Relaxed structures from a DFT study of an O vacancy holding one H in amorphous In-Ga-Zn oxide (In:Ga:Zn = 10:1:1)

They can include metastable forms and reference structures, such as a clean host or a free molecule. Learned potentials proposed many of the starting structures, and made any amorphous part.

A periodic cell (Ga6HIn60O104Zn6, charge +1), relaxed in HSE06:
177
Lattice="13.3438 0 0 0 13.3438 0 0 0 13.3438" pbc="T T T"
O 3.288 1.663 0.184
In 8.351 6.945 0.198
O 6.011 0.957 0.251
In 11.89 1.461 0.297
O 0.362 2.542 0.349
O 4.173 5.942 0.345
O 9.278 8.967 0.446
Ga 11.137 9.297 0.428
O 6.499 9.188 0.474
In 3.4 3.855 0.587
O 6.92 5.449 0.592
O 8.094 12.087 0.638
O 1.25 10.722 0.765
O 11.468 11.116 0.821
O 4.178 11.835 0.766
O 12.887 5.097 1.092
In 6.67 2.988 1.177
Ga 1.767 8.976 1.212
O 10.699 2.861 1.278
O 3.563 9.006 1.58
In 11.189 6.046 1.731
O 11.71 8.114 1.685
In 5.23 10.297 1.677
In 9.933 12.463 1.681
In 4.805 0.204 1.844
Zn 0.294 3.527 1.953
In 13.236 11.747 2.038
O 11.989 0.155 2.127
In 5.304 5.839 2.071
O 5.027 3.77 2.161
O 9.084 6.866 2.238
O 2.189 4.152 2.331
In 9.258 8.852 2.771
O 6.294 1.359 2.929
O 1.347 8.137 2.857
O 5.938 11.951 2.923
O 9.153 0.507 3.034
In 9.74 2.525 3.041
O 9.434 10.874 2.958
O 3.281 0.905 3.064
O 7.906 3.571 3.053
O 10.507 4.752 3.331
In 1.649 5.972 3.292
O 3.745 6.509 3.401
O 12.607 10.405 3.491
O 6.629 6.254 3.58
O 5.48 9.111 3.615
O 0.273 2.757 3.719
O 12.952 6.138 3.712
In 12.719 8.306 3.708
In 3.298 8.734 3.658
In 8.569 5.469 3.81
O 0.749 12.706 3.789
In 2.602 2.752 3.893
In 7.451 13.155 3.94
O 3.312 10.825 4.001
In 12.518 0.823 4.168
O 10.715 8.442 4.297
In 6.262 2.873 4.373
Zn 10.672 10.786 4.402
In 12.207 4.234 4.465
Ga 6.492 7.841 4.481
In 2.777 12.848 4.499
O 8.089 8.682 4.623
O 11.046 2.342 4.68
In 5.352 10.978 4.719
O 4.357 3.572 4.877
O 1.98 5.09 5.228
O 11.588 12.359 5.166
In 0.09 11.228 5.352
In 3.956 5.879 5.452
O 7.12 1.161 5.618
O 3.105 7.928 5.571
O 7.138 11.723 5.575
O 2.573 1.599 5.66
O 8.925 6.262 5.738
Ga 9.543 8.167 5.72
O 0.169 9.086 5.667
O 7.363 3.896 5.911
O 4.438 12.511 5.861
O 5.778 7.123 6.025
H 4.113 9.008 5.998
O 12.987 1.134 6.243
O 9.853 10.252 6.175
O 1.756 12.153 6.314
O 4.71 9.74 6.382
O 12.313 4.616 6.464
Zn 0.804 5.35 6.759
In 3.834 2.896 6.863
In 11.396 2.108 6.993
In 8.309 2.246 7.002
In 6.939 5.618 6.976
In 1.869 8.566 7.088
In 10.758 12.122 7.121
In 5.913 13.326 7.085
In 1.367 0.735 7.177
O 9.858 0.654 7.171
O 4.599 4.885 7.205
O 10.558 7.678 7.186
In 8.06 10.673 7.208
In 10.459 5.547 7.301
In 12.238 8.774 7.358
O 12.538 10.99 7.408
In 3.374 11.196 7.431
O 9.99 3.484 7.562
O 0.354 7.187 7.634
O 5.453 1.942 7.688
In 5.45 8.497 7.925
O 7.513 8.859 8.038
O 2.542 2.022 8.365
O 3.464 7.738 8.378
O 6.982 12.053 8.409
O 1.865 5.057 8.476
O 8.518 5.641 8.476
O 4.313 12.689 8.537
O 6.074 6.659 8.746
O 9.658 11.152 8.716
O 12.157 1.867 9.04
O 7.794 2.566 8.98
In 4.009 5.843 9.048
O 1.179 12.934 9.025
O 11.561 5.527 9.112
O 4.583 10.043 9.164
In 0.218 11.023 9.277
In 0.262 6.108 9.51
O 12.403 9.149 9.452
In 5.748 2.777 9.591
Ga 8.341 4.183 9.645
In 7.865 7.393 9.614
In 3.08 0.357 9.875
In 2.071 3.435 9.91
In 11.531 3.578 9.95
Zn 8.546 12.154 9.918
O 4.048 4.014 9.991
In 2.964 9.04 10.06
In 10.516 9.729 10.167
In 5.597 11.73 10.158
O 12.061 12.144 10.237
In 13.146 0.629 10.363
O 0.204 4.127 10.441
O 9.669 7.873 10.427
O 6.752 4.39 10.527
O 1.684 7.372 10.539
O 4.812 1.309 10.677
O 9.726 4.411 10.8
O 1.662 1.573 10.926
Zn 10.736 6.333 10.908
O 1.361 10.215 10.861
O 7.288 12.985 11.023
O 4.482 6.781 11.106
O 6.667 10.149 11.162
O 3.72 12.187 11.186
O 12.595 6.488 11.47
In 0.125 8.47 11.545
O 9.575 11.064 11.474
O 7.198 7.169 11.724
O 11.617 3.014 12.018
In 5.591 8.563 11.992
In 5.799 5.356 12.079
O 3.638 9.216 12.061
O 11.786 9.534 12.077
In 11.431 11.958 12.2
In 2.732 6.683 12.344
Ga 4.777 1.662 12.428
O 2.08 4.667 12.437
O 13.118 0.098 12.46
In 13.301 4.49 12.514
In 2.853 11.094 12.668
In 7.981 0.441 12.784
O 5.198 3.443 12.774
In 7.994 10.432 12.78
Zn 1.528 1.305 12.858
In 9.813 3.722 12.875
O 10.243 0.191 13.068
O 8.182 2.506 13.176
O 10.076 5.781 13.205
O 1.257 7.868 13.236
